Relaxed structures: Al2WO6

Hydrostatic pressure was applied to Al2WO6. The atoms and the lattice relaxed at each pressure.

Al2WO6 (P-31m), relaxed in r2SCAN:
{"group": "P-31m", "cell": {"a": 4.755, "c": 4.274}, "sites": [["Al", "2c", "1/3", "2/3", 0], ["O", "6k", 0, 0.331, 0.2405], ["W", "1b", 0, 0, 0.5]]}

Al2WO6 (P-31m), at 2.5 GPa, relaxed in r2SCAN:
{"group": "P-31m", "cell": {"a": 4.741, "c": 4.261}, "sites": [["Al", "2c", "1/3", "2/3", 0], ["O", "6k", 0, 0.3316, 0.2406], ["W", "1b", 0, 0, 0.5]]}

Al2WO6 (P-31m), at 2.5 GPa, relaxed in PBEsol:
{"group": "P-31m", "cell": {"a": 4.748, "c": 4.261}, "sites": [["Al", "2c", "1/3", "2/3", 0], ["O", "6k", 0, 0.3313, 0.2411], ["W", "1b", 0, 0, 0.5]]}

Al2WO6 (P-31m), at 5 GPa, relaxed in r2SCAN:
{"group": "P-31m", "cell": {"a": 4.727, "c": 4.248}, "sites": [["Al", "2c", "1/3", "2/3", 0], ["O", "6k", 0, 0.3321, 0.2407], ["W", "1b", 0, 0, 0.5]]}

Al2WO6 (P-31m), at 5 GPa, relaxed in PBEsol:
{"group": "P-31m", "cell": {"a": 4.734, "c": 4.247}, "sites": [["Al", "2c", "1/3", "2/3", 0], ["O", "6k", 0, 0.3319, 0.2412], ["W", "1b", 0, 0, 0.5]]}

Al2WO6 (P-31m), at 7.5 GPa, relaxed in r2SCAN:
{"group": "P-31m", "cell": {"a": 4.714, "c": 4.236}, "sites": [["Al", "2c", "1/3", "2/3", 0], ["O", "6k", 0, 0.3326, 0.2409], ["W", "1b", 0, 0, 0.5]]}

Al2WO6 (P-31m), at 7.5 GPa, relaxed in PBEsol:
{"group": "P-31m", "cell": {"a": 4.72, "c": 4.235}, "sites": [["Al", "2c", "1/3", "2/3", 0], ["O", "6k", 0, 0.3324, 0.2414], ["W", "1b", 0, 0, 0.5]]}

Al2WO6 (P-31m), at 10 GPa, relaxed in r2SCAN:
{"group": "P-31m", "cell": {"a": 4.701, "c": 4.224}, "sites": [["Al", "2c", "1/3", "2/3", 0], ["O", "6k", 0, 0.3331, 0.241], ["W", "1b", 0, 0, 0.5]]}

Al2WO6 (P-31m), at 10 GPa, relaxed in PBEsol:
{"group": "P-31m", "cell": {"a": 4.707, "c": 4.222}, "sites": [["Al", "2c", "1/3", "2/3", 0], ["O", "6k", 0, 0.333, 0.2415], ["W", "1b", 0, 0, 0.5]]}
